Relaxed crystal structures

Mn4N3 (P4/nmm), relaxed in r2SCAN:
{"group": "P4/nmm", "origin": 2, "cell": {"a": 2.972, "c": 16.107}, "sites": [["Mn", "2c", 0.25, 0.25, 0.9374], ["Mn", "2c", 0.25, 0.25, 0.1871], ["Mn", "2c", 0.25, 0.25, 0.4357], ["Mn", "2c", 0.25, 0.25, 0.6901], ["N", "2c", 0.25, 0.25, 0.0671], ["N", "2c", 0.25, 0.25, 0.3071], ["N", "2c", 0.25, 0.25, 0.5624]]}

Mn4N3 (R-3m), relaxed in r2SCAN:
{"group": "R-3m", "cell": {"a": 3.346, "c": 24.976}, "sites": [["Mn", "6c", 0, 0, 0.2945], ["Mn", "6c", 0, 0, 0.1286], ["N", "3a", 0, 0, 0], ["N", "6c", 0, 0, 0.214]]}

Mn4N3 (R-3m), relaxed in r2SCAN:
{"group": "R-3m", "cell": {"a": 2.944, "c": 28.22}, "sites": [["Mn", "6c", 0, 0, 0.2904], ["Mn", "6c", 0, 0, 0.1268], ["N", "3a", 0, 0, 0], ["N", "6c", 0, 0, 0.4194]]}

Mn4N3 (C2/m), relaxed in r2SCAN:
{"group": "C2/m", "cell": {"a": 9.8, "b": 2.977, "c": 5.065, "beta": 103.24}, "sites": [["Mn", "4i", 0.1234, 0, 0.3786], ["Mn", "4i", 0.3691, 0, 0.1322], ["N", "4i", 0.7384, 0, 0.2463], ["N", "2d", 0, 0.5, 0.5]]}

Mn4N3 (C2/m), relaxed in r2SCAN:
{"group": "C2/m", "cell": {"a": 12.497, "b": 2.966, "c": 9.861, "beta": 128.31}, "sites": [["Mn", "2a", 0, 0, 0], ["Mn", "4i", 0.1292, 0, 0.3837], ["Mn", "4i", 0.2536, 0, 0.7573], ["Mn", "4i", 0.3772, 0, 0.1265], ["Mn", "2d", 0, 0.5, 0.5], ["N", "4i", 0.6958, 0, 0.5774], ["N", "4i", 0.8207, 0, 0.9423], ["N", "4i", 0.94, 0, 0.3072]]}

Mn4N3 (C2/c), relaxed in r2SCAN:
{"group": "C2/c", "cell": {"a": 11.75, "b": 5.925, "c": 5.051, "beta": 125.88}, "sites": [["Mn", "8f", 0.1255, 0.8743, 0.2602], ["Mn", "8f", 0.1265, 0.3759, 0.2509], ["N", "8f", 0.2427, 0.1246, 0.2503], ["N", "4e", 0, 0.6263, 0.25]]}

Mn4N3 (P4/mmm), relaxed in r2SCAN:
{"group": "P4/mmm", "cell": {"a": 2.965, "c": 89.191}, "sites": [["Mn", "1a", 0, 0, 0], ["Mn", "2h", 0.5, 0.5, 0.0225], ["Mn", "2g", 0, 0, 0.0451], ["Mn", "2h", 0.5, 0.5, 0.0676], ["Mn", "2g", 0, 0, 0.0901], ["Mn", "2h", 0.5, 0.5, 0.1127], ["Mn", "2g", 0, 0, 0.1352], ["Mn", "2h", 0.5, 0.5, 0.1577], ["Mn", "2g", 0, 0, 0.1803], ["Mn", "2h", 0.5, 0.5, 0.2028], ["Mn", "2g", 0, 0, 0.2253], ["Mn", "2h", 0.5, 0.5, 0.2479], ["Mn", "2g", 0, 0, 0.2704], ["Mn", "2h", 0.5, 0.5, 0.2929], ["Mn", "2g", 0, 0, 0.3155], ["Mn", "2h", 0.5, 0.5, 0.338], ["Mn", "2g", 0, 0, 0.3603], ["Mn", "2h", 0.5, 0.5, 0.3833], ["Mn", "2g", 0, 0, 0.4067], ["Mn", "2h", 0.5, 0.5, 0.4299], ["Mn", "2g", 0, 0, 0.4534], ["Mn", "2h", 0.5, 0.5, 0.4767], ["Mn", "1b", 0, 0, 0.5], ["N", "2g", 0, 0, 0.0217], ["N", "2h", 0.5, 0.5, 0.0459], ["N", "2h", 0.5, 0.5, 0.0893], ["N", "2g", 0, 0, 0.1135], ["N", "2g", 0, 0, 0.1569], ["N", "2h", 0.5, 0.5, 0.1811], ["N", "2h", 0.5, 0.5, 0.2244], ["N", "2g", 0, 0, 0.2487], ["N", "2g", 0, 0, 0.292], ["N", "2h", 0.5, 0.5, 0.3163], ["N", "2h", 0.5, 0.5, 0.3597], ["N", "2g", 0, 0, 0.3836], ["N", "2h", 0.5, 0.5, 0.4067], ["N", "2g", 0, 0, 0.4298], ["N", "2h", 0.5, 0.5, 0.4534], ["N", "2g", 0, 0, 0.4768], ["N", "1d", 0.5, 0.5, 0.5]]}

Mn4N3 (P21), relaxed in r2SCAN:
{"group": "P2_1", "cell": {"a": 2.952, "b": 10.036, "c": 5.043, "beta": 103.07}, "sites": [["Mn", "2a", 0.103, 0, 0.466], ["Mn", "2a", 0.1643, 0.6318, 0.064], ["Mn", "2a", 0.3533, 0.8916, 0.0131], ["Mn", "2a", 0.3845, 0.2542, 0.4612], ["N", "2a", 0.0184, 0.8006, 0.2728], ["N", "2a", 0.2824, 0.4452, 0.2694], ["N", "2a", 0.4674, 0.0844, 0.2203]]}

Mn4N3 (C2/m), relaxed in r2SCAN:
{"group": "C2/m", "cell": {"a": 12.509, "b": 2.969, "c": 15.393, "beta": 91.45}, "sites": [["Mn", "2a", 0, 0, 0], ["Mn", "4i", 0.0631, 0, 0.1852], ["Mn", "4i", 0.1252, 0, 0.3769], ["Mn", "4i", 0.1896, 0, 0.5654], ["Mn", "4i", 0.2495, 0, 0.7509], ["Mn", "4i", 0.3119, 0, 0.9374], ["Mn", "4i", 0.3758, 0, 0.124], ["Mn", "4i", 0.4398, 0, 0.3102], ["Mn", "2d", 0, 0.5, 0.5], ["N", "4i", 0.6578, 0, 0.4717], ["N", "4i", 0.7224, 0, 0.6593], ["N", "4i", 0.7866, 0, 0.8434], ["N", "4i", 0.8498, 0, 0.0289], ["N", "4i", 0.9139, 0, 0.2173], ["N", "4i", 0.9701, 0, 0.4006]]}
